Relaxed crystal structures

Ca2CoTaO6 (P21/c), relaxed in r2SCAN+U:
{"group": "P2_1/c", "cell": {"a": 5.354, "b": 5.418, "c": 9.279, "beta": 124.98}, "sites": [["Ca", "4e", 0.2398, 0.0399, 0.7483], ["Co", "2a", 0, 0, 0], ["Ta", "2d", 0.5, 0, 0.5], ["O", "4e", 0.1683, 0.2144, 0.462], ["O", "4e", 0.2465, 0.7082, 0.4607], ["O", "4e", 0.3206, 0.0167, 0.2461]]}

Ca2CoTaO6 (P21/m), no spin, relaxed in r2SCAN+U:
{"group": "P2_1/m", "cell": {"a": 5.325, "b": 7.718, "c": 5.422, "beta": 90.19}, "sites": [["Ca", "2e", 0.0084, 0.25, 0.4398], ["Ca", "2e", 0.488, 0.25, 0.9675], ["Co", "2a", 0, 0, 0], ["Ta", "2d", 0.5, 0, 0.5], ["O", "2e", 0.5789, 0.25, 0.5193], ["O", "2e", 0.9111, 0.25, 0.0244], ["O", "4f", 0.208, 0.0394, 0.7128], ["O", "4f", 0.2871, 0.0405, 0.2101]]}

Ca2CoTaO6 (P21/m), relaxed in r2SCAN:
{"group": "P2_1/m", "cell": {"a": 5.438, "b": 7.596, "c": 5.613, "beta": 90.32}, "sites": [["Ca", "2e", 0.014, 0.25, 0.4359], ["Ca", "2e", 0.4855, 0.25, 0.9566], ["Co", "2a", 0, 0, 0], ["Ta", "2d", 0.5, 0, 0.5], ["O", "2e", 0.5975, 0.25, 0.5309], ["O", "2e", 0.9198, 0.25, 0.019], ["O", "4f", 0.2105, 0.0455, 0.6992], ["O", "4f", 0.3024, 0.0495, 0.2123]]}

Ca2CoTaO6 (P21/m), relaxed in PBEsol:
{"group": "P2_1/m", "cell": {"a": 5.292, "b": 7.694, "c": 5.396, "beta": 90.2}, "sites": [["Ca", "2e", 0.0081, 0.25, 0.4382], ["Ca", "2e", 0.4848, 0.25, 0.9663], ["Co", "2a", 0, 0, 0], ["Ta", "2d", 0.5, 0, 0.5], ["O", "2e", 0.5796, 0.25, 0.5199], ["O", "2e", 0.907, 0.25, 0.0253], ["O", "4f", 0.2064, 0.0396, 0.7146], ["O", "4f", 0.2848, 0.0406, 0.2092]]}
